Relaxed crystal structures

Ra3SnS4 (R3m), relaxed in r2SCAN+rVV10:
{"group": "R3m", "cell": {"a": 9.34, "c": 10.726}, "sites": [["Sn", "3a", 0, 0, 0.045], ["S", "3a", 0, 0, 0.5392], ["Ra", "9b", 0.1656, -0.1656, 0.3701], ["S", "9b", -0.1372, 0.1372, 0.1686]]}

Ra3SnSeS3 (R3m), relaxed in r2SCAN+rVV10:
{"group": "R3m", "cell": {"a": 9.382, "c": 11.082}, "sites": [["Sn", "3a", 0, 0, 0.045], ["Se", "3a", 0, 0, 0.5297], ["Ra", "9b", 0.1651, -0.1651, 0.3591], ["S", "9b", -0.1382, 0.1382, 0.1635]]}

Ra3SnSe3S (R3m), relaxed in r2SCAN+rVV10:
{"group": "R3m", "cell": {"a": 9.575, "c": 10.982}, "sites": [["Sn", "3a", 0, 0, 0.045], ["S", "3a", 0, 0, 0.5406], ["Ra", "9b", 0.1654, -0.1654, 0.3718], ["Se", "9b", -0.1405, 0.1405, 0.1728]]}

RaSnS2 (C2/m), relaxed in r2SCAN+rVV10:
{"group": "C2/m", "cell": {"a": 8.642, "b": 9.252, "c": 6.309, "beta": 99.04}, "sites": [["Sn", "4i", 0.7789, 0, -0.0158], ["S", "4i", 0.7591, 0, 0.3816], ["S", "4g", 0, 0.1948, 0], ["Ra", "4h", 0, 0.266, 0.5]]}

RaSnS2 (P-1), relaxed in r2SCAN+rVV10:
{"group": "P-1", "cell": {"a": 6.185, "b": 6.5, "c": 6.47, "alpha": 74.45, "beta": 101.37, "gamma": 81.17}, "sites": [["Sn", "2i", 0.2242, 0.1535, 0.9692], ["S", "2i", 0.7921, 0.2557, 0.9155], ["S", "2i", 0.2242, 0.2128, 0.567], ["Ra", "2i", 0.6825, 0.299, 0.3803]]}

Ra3SnS4 (Cmc21), relaxed in r2SCAN+rVV10:
{"group": "Cmc2_1", "cell": {"a": 9.592, "b": 8.539, "c": 12.607}, "sites": [["Sn", "4a", 0, -0.0169, 0.002], ["S", "8b", 0.1982, 0.181, 0.0036], ["S", "4a", 0, -0.0943, 0.1973], ["S", "4a", 0, 0.4445, 0.2663], ["Ra", "4a", 0, 0.5037, 0.0177], ["Ra", "8b", 0.2303, 0.1738, 0.2663]]}

Ba3SnSe3S (R3m), relaxed in r2SCAN:
{"group": "R3m", "cell": {"a": 9.299, "c": 11.117}, "sites": [["Sn", "3a", 0, 0, 0.045], ["S", "3a", 0, 0, 0.5283], ["Ba", "9b", 0.1657, -0.1657, 0.3589], ["Se", "9b", -0.1463, 0.1463, 0.1715]]}

Ra3SnSe3S (Cmc21), relaxed in r2SCAN+rVV10:
{"group": "Cmc2_1", "cell": {"a": 9.977, "b": 8.589, "c": 12.729}, "sites": [["Sn", "4a", 0, -0.0283, 0], ["Se", "8b", 0.1998, 0.1765, 0.003], ["Se", "4a", 0, -0.1204, 0.1995], ["S", "4a", 0, 0.427, 0.2695], ["Ra", "4a", 0, 0.5036, 0.0225], ["Ra", "8b", 0.2264, 0.1534, 0.2708]]}
